Relaxed structures: In2Te

In In2Te, every Te atom was replaced by S or Se. Each began in the structure of In2Te, and the atoms and the lattice relaxed within its symmetry.

In2Te (P-3m1), relaxed in BEEF-vdW (VASP):
{"group": "P-3m1", "cell": {"a": 4.711, "c": 5.549}, "sites": [["In", "2d", "1/3", "2/3", 0.3144], ["Te", "1a", 0, 0, 0]]}

In2S (P-3m1), relaxed in PBEsol (VASP):
{"group": "P-3m1", "cell": {"a": 3.882, "c": 5.568}, "sites": [["In", "2d", "1/3", "2/3", 0.3017], ["S", "1a", 0, 0, 0]]}

In2S (P-3m1), relaxed in BEEF-vdW (VASP):
{"group": "P-3m1", "cell": {"a": 4.199, "c": 5.795}, "sites": [["In", "2d", "1/3", "2/3", 0.2827], ["S", "1a", 0, 0, 0]]}

In2Se (P-3m1), relaxed in BEEF-vdW (VASP):
{"group": "P-3m1", "cell": {"a": 4.429, "c": 5.62}, "sites": [["In", "2d", "1/3", "2/3", 0.295], ["Se", "1a", 0, 0, 0]]}

In2Se (P-3m1), held on the lattice of In2Te, relaxed in PBEsol (VASP):
{"group": "P-3m1", "cell": {"a": 4.301, "c": 5.543}, "sites": [["In", "2d", "1/3", "2/3", 0.301], ["Se", "1a", 0, 0, 0]]}

In2Se (P-3m1), held on the lattice of In2Te, relaxed in BEEF-vdW (VASP):
{"group": "P-3m1", "cell": {"a": 4.71, "c": 5.549}, "sites": [["In", "2d", "1/3", "2/3", 0.2832], ["Se", "1a", 0, 0, 0]]}
